Relaxed structures from a DFT study of these cases:
- the reaction Ti(CH3)2* + F* + CH4(g) → Ti(CH3)3* + HF(g) at a top Ti atom (originally bonded to 4 O and 2 F) on fluorinated anatase TiO2(101), with 10.3 F per nm²
- the reaction Ti(CH3)3* + F* → Ti vacancy + TiF(CH3)3(g) at a top Ti atom (originally bonded to 4 O and 2 F) on fluorinated anatase TiO2(101), with 10.3 F per nm²
- the reaction Ti* + 4 F* → Ti vacancy + TiF4(g) at a top Ti atom (originally bonded to 4 O and 2 F) on fluorinated anatase TiO2(101), with 10.3 F per nm²
- the reaction Ti* + 4 F* + 3 CH4(g) → Ti vacancy + TiF(CH3)3(g) + 3 HF(g) at a top Ti atom (originally bonded to 4 O and 2 F) on fluorinated anatase TiO2(101), with 10.3 F per nm²
- the reaction Ti(CH3)2* + F* + Al(CH3)3(g) → Ti(CH3)3* + AlF(CH3)2(g) at a top Ti atom (originally bonded to 4 O and 2 F) on fluorinated anatase TiO2(101), with 10.3 F per nm²
- the reaction Ti* + 4 F* + 3 Al(CH3)3(g) → Ti vacancy + TiF(CH3)3(g) + 3 AlF(CH3)2(g) at a top Ti atom (originally bonded to 4 O and 2 F) on fluorinated anatase TiO2(101), with 10.3 F per nm²
- a top Ti atom (originally bonded to 4 O and 2 F) carrying 2 CH3 (the surface has 2 F fewer) on fluorinated anatase TiO2(101), with 10.3 F per nm²
- a top Ti atom (originally bonded to 4 O and 2 F) carrying 3 CH3 (the surface has 3 F fewer) on fluorinated anatase TiO2(101), with 10.3 F per nm²

They can include metastable forms and reference structures, such as a clean host or a free molecule. Learned potentials proposed many of the starting structures, and made any amorphous part.

A slab (3 C, 21 F, 9 H, 84 O and 48 Ti atoms), relaxed in r2SCAN+rVV10 with the first 42 atoms held:
165
Lattice="11.3252 0 0 0 10.2475 0 0 0 35" pbc="T T F"
F 3.767 3.546 6.002
F 7.538 3.544 6.002
F 11.314 3.545 6
F 1.879 8.669 6.002
F 5.65 8.667 6.001
F 9.429 8.669 6.001
F 3.764 1.224 7.089
F 7.542 1.224 7.09
F 11.317 1.224 7.089
F 1.877 6.347 7.089
F 5.652 6.347 7.089
F 9.429 6.348 7.089
Ti 3.766 3.128 7.697
Ti 7.542 3.128 7.697
Ti 11.317 3.127 7.695
Ti 1.878 8.25 7.697
Ti 5.652 8.25 7.696
Ti 9.428 8.251 7.696
O 1.878 3.411 7.979
O 5.653 3.412 7.981
O 9.428 3.411 7.98
O 3.765 8.535 7.982
O 7.541 8.535 7.98
O 11.316 8.536 7.98
O 3.765 4.921 8.495
O 7.541 4.921 8.493
O 11.316 4.92 8.493
O 1.878 10.044 8.495
O 5.653 10.044 8.493
O 9.428 10.045 8.494
Ti 3.766 0.142 8.724
Ti 7.541 0.141 8.724
Ti 11.317 0.142 8.724
Ti 1.879 5.265 8.725
Ti 5.654 5.265 8.725
Ti 9.43 5.266 8.725
O 3.767 1.957 9.402
O 7.542 1.957 9.403
O 11.316 1.958 9.403
O 1.879 7.081 9.402
O 5.655 7.081 9.403
O 9.43 7.081 9.403
O 1.878 4.923 10.566
O 5.654 4.922 10.568
O 9.429 4.925 10.569
O 11.314 10.049 10.568
O 3.766 10.051 10.566
O 7.542 10.051 10.565
Ti 3.77 1.699 11.269
Ti 7.545 1.687 11.258
Ti 11.31 1.675 11.265
Ti 1.872 6.796 11.268
Ti 5.658 6.793 11.271
Ti 9.43 6.788 11.268
O 1.877 2.027 11.459
O 5.654 2.032 11.459
O 9.43 2.027 11.468
O 3.766 7.148 11.463
O 7.542 7.148 11.467
O 11.316 7.145 11.466
O 3.767 3.507 12.03
O 7.542 3.507 12.041
O 11.316 3.503 12.034
O 1.878 8.625 12.024
O 5.652 8.626 12.025
O 9.43 8.627 12.028
Ti 1.871 3.853 12.216
Ti 5.66 3.864 12.228
Ti 3.766 8.985 12.172
Ti 7.545 8.975 12.22
Ti 11.312 8.978 12.226
Ti 9.431 3.862 12.251
O -0.001 0.582 12.91
O 3.768 0.595 12.905
O 7.535 0.603 12.89
O 1.87 5.704 12.908
O 5.659 5.703 12.911
O 9.429 5.712 12.915
O 1.884 3.536 14.089
O 5.645 3.545 14.108
O 9.435 3.561 14.109
O 3.761 8.683 14.067
O 7.545 8.705 14.089
O 11.313 8.671 14.101
Ti 7.554 0.326 14.743
Ti 3.771 0.322 14.772
Ti 11.3 0.278 14.78
Ti 1.861 5.384 14.782
Ti 5.674 5.382 14.803
Ti 9.422 5.384 14.802
O 1.877 0.627 14.982
O 5.654 0.649 14.98
O 9.432 0.653 14.955
O 3.766 5.739 14.96
O 7.546 5.772 14.962
O 11.309 5.757 14.971
O 11.318 2.109 15.544
O 1.882 7.227 15.52
O 5.65 7.243 15.491
O 3.764 2.114 15.55
O 7.541 2.128 15.557
O 9.431 7.236 15.578
Ti 3.767 7.582 15.593
Ti 1.86 2.452 15.738
Ti 7.54 7.59 15.749
Ti 5.664 2.472 15.769
Ti 9.436 2.464 15.834
Ti 11.309 7.569 15.756
O 1.822 4.321 16.42
O 3.767 9.437 16.416
O 11.296 9.448 16.447
O 7.579 9.528 16.408
O 5.712 4.347 16.458
O 9.406 4.339 16.462
O 3.804 7.236 17.528
O 9.46 2.125 17.621
O 1.865 2.154 17.62
O 5.629 2.165 17.637
O 0.054 7.273 17.626
O 7.462 7.385 17.58
Ti 7.559 9.1 18.167
Ti 3.773 9.166 18.237
Ti 1.852 3.97 18.267
Ti 5.738 3.972 18.327
O 3.751 4.425 18.273
Ti 11.309 9.099 18.275
Ti 9.327 4.133 18.35
O 7.495 4.106 18.537
O 0.044 4.342 18.527
O 1.886 9.426 18.515
O 5.669 9.448 18.496
O 9.422 9.451 18.539
O 3.767 0.673 18.994
Ti 3.69 6.157 18.979
O 0.007 0.694 19.058
O 7.538 0.76 19.059
O 9.483 5.814 19.054
O 1.935 5.799 19.248
Ti 1.869 0.983 19.311
Ti 5.691 0.984 19.307
Ti 9.425 1.029 19.296
Ti 11.243 6.105 19.368
O 5.445 5.613 19.605
H 8.112 7.455 19.811
F 2.015 2.889 19.913
F 9.503 2.934 19.912
F 3.809 7.945 19.869
F 11.297 8.03 19.935
F 5.47 2.849 19.955
H 6.645 8.493 20.316
C 7.49 7.864 20.616
F 5.639 0.5 21.005
F 1.92 0.579 21.017
F 9.418 0.639 21.016
F 11.257 5.697 21.085
Ti 6.452 6.12 21.098
H 8.097 8.368 21.368
H 7.486 3.703 21.495
H 8.72 4.982 21.687
C 7.68 4.703 21.891
H 4.507 7.484 22.284
C 5.125 6.629 22.57
H 4.486 5.779 22.834
H 7.514 4.703 22.974
H 5.726 6.899 23.445

A slab (3 C, 21 F, 9 H, 84 O and 48 Ti atoms), relaxed in r2SCAN+rVV10 with the first 42 atoms held:
165
Lattice="11.3252 0 0 0 10.2475 0 0 0 35" pbc="T T F"
F 3.767 3.546 6.002
F 7.538 3.544 6.002
F 11.314 3.545 6
F 1.879 8.669 6.002
F 5.65 8.667 6.001
F 9.429 8.669 6.001
F 3.764 1.224 7.089
F 7.542 1.224 7.09
F 11.317 1.224 7.089
F 1.877 6.347 7.089
F 5.652 6.347 7.089
F 9.429 6.348 7.089
Ti 3.766 3.128 7.697
Ti 7.542 3.128 7.697
Ti 11.317 3.127 7.695
Ti 1.878 8.25 7.697
Ti 5.652 8.25 7.696
Ti 9.428 8.251 7.696
O 1.878 3.411 7.979
O 5.653 3.412 7.981
O 9.428 3.411 7.98
O 3.765 8.535 7.982
O 7.541 8.535 7.98
O 11.316 8.536 7.98
O 3.765 4.921 8.495
O 7.541 4.921 8.493
O 11.316 4.92 8.493
O 1.878 10.044 8.495
O 5.653 10.044 8.493
O 9.428 10.045 8.494
Ti 3.766 0.142 8.724
Ti 7.541 0.141 8.724
Ti 11.317 0.142 8.724
Ti 1.879 5.265 8.725
Ti 5.654 5.265 8.725
Ti 9.43 5.266 8.725
O 3.767 1.957 9.402
O 7.542 1.957 9.403
O 11.316 1.958 9.403
O 1.879 7.081 9.402
O 5.655 7.081 9.403
O 9.43 7.081 9.403
O 1.879 4.923 10.565
O 5.658 4.924 10.568
O 9.429 4.924 10.569
O 3.766 10.05 10.564
O 7.538 10.049 10.57
O 11.313 10.05 10.566
Ti 3.771 1.701 11.27
Ti 7.547 1.661 11.269
Ti 11.312 1.677 11.263
Ti 1.872 6.801 11.267
Ti 5.664 6.797 11.266
Ti 9.419 6.798 11.265
O 1.878 2.026 11.461
O 5.66 2.025 11.466
O 9.43 2.025 11.47
O 7.538 7.147 11.465
O 11.313 7.149 11.462
O 3.766 7.153 11.461
O 3.77 3.506 12.024
O 7.546 3.501 12.039
O 11.315 3.504 12.033
O 1.877 8.627 12.028
O 5.653 8.627 12.032
O 9.424 8.628 12.024
Ti 1.873 3.854 12.213
Ti 5.668 3.856 12.224
Ti 9.427 3.862 12.234
Ti 3.768 8.987 12.166
Ti 11.308 8.974 12.218
Ti 7.541 8.983 12.251
O 3.775 0.598 12.902
O 7.551 0.577 12.921
O 11.321 0.586 12.905
O 1.866 5.707 12.9
O 5.658 5.708 12.907
O 9.418 5.717 12.908
O 1.89 3.546 14.088
O 5.657 3.55 14.098
O 9.435 3.57 14.107
O 3.766 8.691 14.065
O 7.545 8.664 14.113
O 11.288 8.67 14.086
Ti 7.556 0.247 14.813
Ti 3.779 0.33 14.77
Ti 11.311 0.291 14.769
Ti 1.858 5.4 14.774
Ti 5.679 5.392 14.78
Ti 9.403 5.417 14.788
O 3.766 5.756 14.943
O 1.887 0.646 14.968
O 5.665 0.637 14.978
O 9.435 0.63 15
O 7.535 5.777 14.963
O 11.301 5.77 14.958
O 3.775 2.119 15.548
O 7.551 2.111 15.536
O 11.316 2.116 15.538
O 1.877 7.239 15.499
O 5.65 7.235 15.542
O 9.417 7.236 15.61
Ti 3.768 7.59 15.58
Ti 1.873 2.463 15.735
Ti 11.308 7.576 15.736
Ti 5.684 2.456 15.765
Ti 9.426 2.475 15.772
Ti 7.527 7.595 15.841
O 1.82 4.347 16.416
O 5.7 4.338 16.44
O 9.37 4.371 16.446
O 0.048 9.456 16.402
O 3.807 9.452 16.417
O 7.536 9.44 16.463
O 3.746 7.253 17.504
O 1.878 2.186 17.606
O 5.69 2.158 17.616
O 9.415 2.213 17.602
O 0.041 7.306 17.614
O 7.47 7.297 17.7
Ti 0.008 9.151 18.229
Ti 3.784 9.197 18.24
Ti 1.824 4.018 18.264
Ti 5.69 4.021 18.287
Ti 9.335 4.151 18.305
O 3.719 4.375 18.343
Ti 7.576 9.023 18.363
O 9.468 9.557 18.368
O 11.299 4.418 18.484
O 1.906 9.475 18.487
O 7.491 4.329 18.632
O 5.692 9.398 18.605
Ti 3.707 6.197 18.945
O 0.034 0.746 19.009
O 3.799 0.709 18.959
O 7.558 0.738 19.071
O 9.419 5.893 19.098
Ti 9.455 1.073 19.226
O 1.899 5.807 19.188
O 5.524 5.759 19.184
Ti 1.888 1.023 19.289
Ti 5.721 1.005 19.309
Ti 11.236 6.168 19.343
F 3.676 7.952 19.84
F 1.898 2.926 19.904
F 5.512 2.901 19.914
F 9.531 2.952 19.867
Ti 7.337 6.178 19.871
F 11.277 8.104 19.9
H 9.057 8.636 20.321
C 8.066 8.21 20.458
F 9.493 0.654 20.942
F 1.955 0.607 20.989
F 5.646 0.603 21.021
H 7.443 8.922 21.008
F 11.276 5.791 21.061
H 5.411 7.57 21.136
H 8.288 7.429 21.211
H 9.018 4.55 21.27
H 7.297 4.143 21.472
C 8.029 4.959 21.452
C 6.018 6.736 21.495
H 5.382 5.875 21.717
H 8.022 5.445 22.425
H 6.52 7.043 22.41

A slab (3 C, 21 F, 9 H, 84 O and 48 Ti atoms), relaxed in r2SCAN+rVV10 with the first 42 atoms held:
165
Lattice="11.3252 0 0 0 10.2475 0 0 0 35" pbc="T T F"
F 3.767 3.546 6.002
F 7.538 3.544 6.002
F 11.314 3.545 6
F 1.879 8.669 6.002
F 5.65 8.667 6.001
F 9.429 8.669 6.001
F 3.764 1.224 7.089
F 7.542 1.224 7.09
F 11.317 1.224 7.089
F 1.877 6.347 7.089
F 5.652 6.347 7.089
F 9.429 6.348 7.089
Ti 3.766 3.128 7.697
Ti 7.542 3.128 7.697
Ti 11.317 3.127 7.695
Ti 1.878 8.25 7.697
Ti 5.652 8.25 7.696
Ti 9.428 8.251 7.696
O 1.878 3.411 7.979
O 5.653 3.412 7.981
O 9.428 3.411 7.98
O 3.765 8.535 7.982
O 7.541 8.535 7.98
O 11.316 8.536 7.98
O 3.765 4.921 8.495
O 7.541 4.921 8.493
O 11.316 4.92 8.493
O 1.878 10.044 8.495
O 5.653 10.044 8.493
O 9.428 10.045 8.494
Ti 3.766 0.142 8.724
Ti 7.541 0.141 8.724
Ti 11.317 0.142 8.724
Ti 1.879 5.265 8.725
Ti 5.654 5.265 8.725
Ti 9.43 5.266 8.725
O 3.767 1.957 9.402
O 7.542 1.957 9.403
O 11.316 1.958 9.403
O 1.879 7.081 9.402
O 5.655 7.081 9.403
O 9.43 7.081 9.403
O 1.877 4.924 10.567
O 5.658 4.926 10.567
O 9.431 4.92 10.564
O 3.765 10.05 10.569
O 7.534 10.05 10.57
O 11.317 10.052 10.567
Ti 3.77 1.676 11.265
Ti 7.538 1.659 11.271
Ti 11.324 1.681 11.264
Ti 1.88 6.804 11.267
Ti 5.656 6.802 11.265
Ti 9.417 6.822 11.259
O 1.882 2.025 11.465
O 5.657 2.021 11.466
O 9.431 2.031 11.457
O 3.765 7.157 11.46
O 7.536 7.151 11.467
O 11.314 7.153 11.466
O 3.77 3.501 12.032
O 7.545 3.502 12.027
O 11.317 3.504 12.036
O 1.876 8.629 12.036
O 5.652 8.629 12.041
O 9.423 8.631 12.022
Ti 9.426 3.85 12.19
Ti 1.886 3.858 12.223
Ti 5.659 3.854 12.224
Ti 3.767 8.981 12.227
Ti 11.315 8.98 12.214
Ti 7.534 8.992 12.254
O 3.776 0.592 12.911
O 7.565 0.586 12.925
O 11.309 0.6 12.905
O 1.888 5.711 12.9
O 5.638 5.709 12.904
O 9.411 5.715 12.884
O 5.683 3.549 14.091
O 1.883 3.559 14.097
O 9.423 3.558 14.103
O 3.761 8.688 14.101
O 7.542 8.674 14.11
O 11.29 8.692 14.083
Ti 9.403 5.493 14.736
Ti 7.55 0.249 14.831
Ti 3.777 0.294 14.78
Ti 11.323 0.305 14.771
Ti 1.873 5.415 14.774
Ti 5.657 5.409 14.774
O 11.31 5.807 14.912
O 1.884 0.662 14.959
O 5.67 0.651 14.968
O 9.435 0.671 15.013
O 3.757 5.76 14.976
O 7.529 5.771 14.969
O 3.773 2.122 15.544
O 1.883 7.25 15.523
O 5.645 7.239 15.542
O 7.566 2.12 15.607
O 11.307 2.123 15.585
O 9.414 7.25 15.583
Ti 9.428 2.522 15.695
Ti 0.002 7.594 15.724
Ti 3.766 7.581 15.749
Ti 1.888 2.47 15.756
Ti 5.663 2.463 15.758
Ti 7.511 7.601 15.839
O 5.613 4.34 16.416
O 1.792 4.354 16.433
O 9.456 4.427 16.379
O 0.056 9.476 16.392
O 3.81 9.468 16.441
O 7.541 9.441 16.45
O 1.902 2.189 17.607
O 5.657 2.172 17.61
O 0.051 7.321 17.582
O 3.766 7.294 17.611
O 9.43 2.369 17.745
O 7.445 7.289 17.681
Ti 9.345 4.344 18.182
Ti 0.048 9.155 18.222
Ti 1.825 4.045 18.276
Ti 5.638 4.047 18.259
Ti 3.797 9.123 18.271
O 7.495 4.38 18.431
Ti 7.543 9.006 18.384
O 9.469 9.493 18.361
O 3.713 4.356 18.475
O 1.927 9.468 18.505
O 11.252 4.366 18.613
O 5.688 9.414 18.596
O 9.44 6.06 18.914
O 0.037 0.724 18.959
O 3.804 0.723 19.025
O 7.556 0.711 19.005
Ti 9.447 1.046 19.004
O 1.842 5.876 18.988
O 5.594 5.793 19.121
Ti 1.922 1.027 19.293
Ti 5.704 1.026 19.296
Ti 3.74 6.122 19.326
Ti 11.305 6.202 19.313
Ti 7.475 6.046 19.727
F 1.864 2.928 19.904
F 5.643 2.936 19.901
F 3.774 8.022 19.926
F 11.297 8.123 19.894
H 9.293 3.913 20.397
H 8.755 8.953 20.443
C 7.931 8.235 20.462
F 9.488 1.574 20.684
C 8.499 4.528 20.874
F 1.882 0.611 20.994
F 5.714 0.645 21.014
F 3.572 5.678 21.014
F 11.268 5.853 21.035
H 8.395 7.458 21.093
H 7.127 8.659 21.068
H 7.768 3.814 21.252
C 6.496 6.11 21.614
H 5.779 6.935 21.584
H 9.017 5.012 21.703
H 5.947 5.173 21.725
H 7.161 6.243 22.467

A slab (3 C, 21 F, 9 H, 84 O and 48 Ti atoms), relaxed in r2SCAN+rVV10 with the first 42 atoms held:
165
Lattice="11.3252 0 0 0 10.2475 0 0 0 35" pbc="T T F"
F 3.767 3.546 6.002
F 7.538 3.544 6.002
F 11.314 3.545 6
F 1.879 8.669 6.002
F 5.65 8.667 6.001
F 9.429 8.669 6.001
F 3.764 1.224 7.089
F 7.542 1.224 7.09
F 11.317 1.224 7.089
F 1.877 6.347 7.089
F 5.652 6.347 7.089
F 9.429 6.348 7.089
Ti 3.766 3.128 7.697
Ti 7.542 3.128 7.697
Ti 11.317 3.127 7.695
Ti 1.878 8.25 7.697
Ti 5.652 8.25 7.696
Ti 9.428 8.251 7.696
O 1.878 3.411 7.979
O 5.653 3.412 7.981
O 9.428 3.411 7.98
O 3.765 8.535 7.982
O 7.541 8.535 7.98
O 11.316 8.536 7.98
O 3.765 4.921 8.495
O 7.541 4.921 8.493
O 11.316 4.92 8.493
O 1.878 10.044 8.495
O 5.653 10.044 8.493
O 9.428 10.045 8.494
Ti 3.766 0.142 8.724
Ti 7.541 0.141 8.724
Ti 11.317 0.142 8.724
Ti 1.879 5.265 8.725
Ti 5.654 5.265 8.725
Ti 9.43 5.266 8.725
O 3.767 1.957 9.402
O 7.542 1.957 9.403
O 11.316 1.958 9.403
O 1.879 7.081 9.402
O 5.655 7.081 9.403
O 9.43 7.081 9.403
O 1.878 4.924 10.568
O 5.653 4.925 10.568
O 9.428 4.926 10.564
O 3.766 10.049 10.568
O 7.542 10.048 10.564
O 11.315 10.046 10.568
Ti 3.77 1.683 11.266
Ti 7.535 1.683 11.262
Ti 11.318 1.673 11.266
Ti 1.879 6.793 11.267
Ti 5.654 6.788 11.268
Ti 9.43 6.817 11.275
O 1.879 2.024 11.463
O 5.651 2.027 11.462
O 9.43 2.027 11.463
O 3.766 7.146 11.465
O 11.319 7.148 11.464
O 7.54 7.151 11.466
O 3.766 3.505 12.027
O 7.541 3.507 12.029
O 11.316 3.503 12.028
O 1.88 8.625 12.029
O 5.651 8.627 12.029
O 9.43 8.628 12.035
Ti 1.879 3.852 12.225
Ti 5.651 3.861 12.242
Ti 9.429 3.871 12.177
Ti 0 8.98 12.224
Ti 3.768 8.98 12.207
Ti 7.533 8.982 12.218
O 0.009 0.578 12.907
O 3.765 0.586 12.912
O 7.523 0.598 12.893
O 1.878 5.704 12.914
O 5.654 5.706 12.913
O 9.435 5.715 12.904
O 1.887 3.539 14.094
O 5.641 3.55 14.105
O 9.429 3.563 14.069
O -0.001 8.666 14.104
O 3.763 8.67 14.088
O 7.535 8.7 14.091
Ti 3.772 0.293 14.78
Ti 7.526 0.305 14.759
Ti 11.316 0.268 14.782
Ti 1.878 5.381 14.786
Ti 5.666 5.377 14.802
Ti 9.425 5.431 14.793
O 9.429 0.653 14.91
O 1.877 0.613 14.992
O 5.648 0.637 14.989
O 3.767 5.736 14.984
O 7.546 5.773 14.959
O 11.319 5.76 14.975
O 7.542 2.129 15.531
O 11.317 2.114 15.495
O 1.885 7.225 15.542
O 5.649 7.241 15.516
O 3.757 2.108 15.557
Ti 9.425 2.488 15.614
O 9.435 7.236 15.556
Ti 3.773 7.573 15.69
Ti 7.532 7.595 15.744
Ti 1.866 2.441 15.757
Ti 5.646 2.464 15.818
Ti 0.004 7.572 15.756
O 1.839 4.308 16.435
O 9.43 4.317 16.42
O 3.765 9.434 16.427
O 7.585 9.525 16.426
O 5.707 4.342 16.456
O 11.285 9.457 16.458
O 9.495 2.046 17.509
O 1.826 2.128 17.623
O 5.642 2.135 17.626
O 0.032 7.274 17.625
O 3.788 7.254 17.594
O 7.487 7.367 17.567
Ti 7.55 9.05 18.203
Ti 1.867 3.968 18.278
Ti 5.808 4.081 18.345
Ti 9.375 4.149 18.302
Ti 11.314 9.076 18.291
Ti 3.779 9.165 18.263
O 3.743 4.376 18.401
O 7.573 3.947 18.502
O 9.415 9.434 18.522
O 1.87 9.453 18.508
O 5.68 9.509 18.466
O 0.021 4.27 18.567
O 3.759 0.694 19.026
Ti 9.43 1.11 18.98
O 9.479 5.802 18.981
O 1.876 5.806 19.13
Ti 3.718 6.109 19.123
O 7.583 0.74 19.176
O 11.287 0.655 19.184
O 5.639 5.743 19.25
Ti 1.876 0.98 19.343
Ti 5.696 1.032 19.297
Ti 11.265 6.074 19.36
H 7.88 7.212 19.783
F 9.505 2.774 19.923
F 1.973 2.873 19.93
F 5.525 2.918 19.933
F 3.838 8.049 19.868
F 11.296 8.001 19.942
H 6.499 8.402 20.204
C 7.304 7.742 20.544
F 1.932 0.554 21.045
F 5.606 0.577 21.005
F 3.98 5.81 21.022
F 11.234 5.668 21.07
Ti 5.992 6.205 21.205
H 7.877 4.396 21.341
H 7.918 8.22 21.305
C 7.119 4.737 22.053
H 6.478 3.896 22.334
H 4.733 8.232 22.421
C 5.357 7.402 22.758
H 7.608 5.147 22.942
H 6.211 7.779 23.326
H 4.756 6.734 23.388

A molecule (3 C, 1 F, 9 H and 1 Ti atoms), relaxed in r2SCAN+rVV10:
14
pbc="F F F"
Ti 0.409 -0.209 -0.373
F 1.628 -0.832 -1.485
C -1.146 -1.547 -0.164
H -1.585 -1.786 -1.137
H -0.793 -2.473 0.299
H -1.917 -1.103 0.474
C 1.222 0.124 1.493
H 0.436 0.473 2.17
H 1.654 -0.796 1.896
H 2.005 0.886 1.437
C -0.368 1.573 -1.061
H 0.428 2.301 -1.24
H -0.915 1.413 -1.995
H -1.057 1.977 -0.312
